Relaxed surfaces of ZnNi4Cu7 (P63)

Miller indices refer to the conventional cell with roughly a = 4.3 Å, c = 16.5 Å. A slab's termination, or an adsorbate's site, needn't be the most stable one. Unless it was free, the lattice is the bulk crystal's, which may come from another functional.

A (0001) slab (14 Cu, 8 Ni and 2 Zn atoms, net moment 2.4 μB), relaxed in r2SCAN with the first 12 atoms held:
24
Lattice="4.3376 0 0 -2.1688 3.7565 0 0 0 28.523" pbc="T T F"
Cu 0.72 1.251 11.141
Cu -1.446 2.507 11.141
Cu 0.726 3.755 11.141
Cu 1.454 0.004 13.224
Cu 3.607 1.257 13.224
Cu 1.445 2.495 13.224
Zn 0 0 15.322
Ni 2.169 1.252 15.309
Cu 0 2.504 15.299
Ni 2.877 0.007 17.333
Ni 0.736 1.261 17.333
Ni 2.893 2.488 17.333
Zn 0 0 6.985
Cu 2.169 1.252 7.077
Ni 0 2.504 7.169
Ni 1.444 0.001 9.1
Ni 3.615 1.25 9.1
Ni 1.448 2.505 9.1
Cu 1.444 0 19.365
Cu -0.722 1.25 19.365
Cu 1.447 2.506 19.365
Cu 2.892 0 21.428
Cu 0.723 1.252 21.428
Cu -1.446 2.505 21.428

A (0001) slab (14 Cu, 8 Ni and 2 Zn atoms, net moment 2.3 μB), relaxed in r2SCAN with the first 12 atoms held:
24
Lattice="4.3376 0 0 -2.1688 3.7565 0 0 0 28.5133" pbc="T T F"
Ni -0.724 1.268 11.178
Ni 1.433 2.495 11.178
Ni -0.709 3.749 11.178
Cu 0.72 1.251 13.215
Cu -1.446 2.507 13.215
Cu 0.726 3.755 13.215
Cu 1.454 0.004 15.299
Cu 3.607 1.257 15.299
Cu 1.445 2.495 15.299
Zn 0 0 17.396
Ni 2.169 1.252 17.383
Cu 0 2.504 17.373
Cu 0.72 1.262 7.097
Cu -1.436 2.502 7.097
Cu 0.716 3.749 7.097
Cu 2.169 1.252 9.149
Ni 0 2.504 9.149
Zn 0 0 9.177
Ni 2.878 0.007 19.407
Ni 0.736 1.261 19.407
Ni 2.892 2.488 19.407
Cu -0.718 1.251 21.419
Cu 1.444 2.509 21.419
Cu -0.726 3.753 21.419
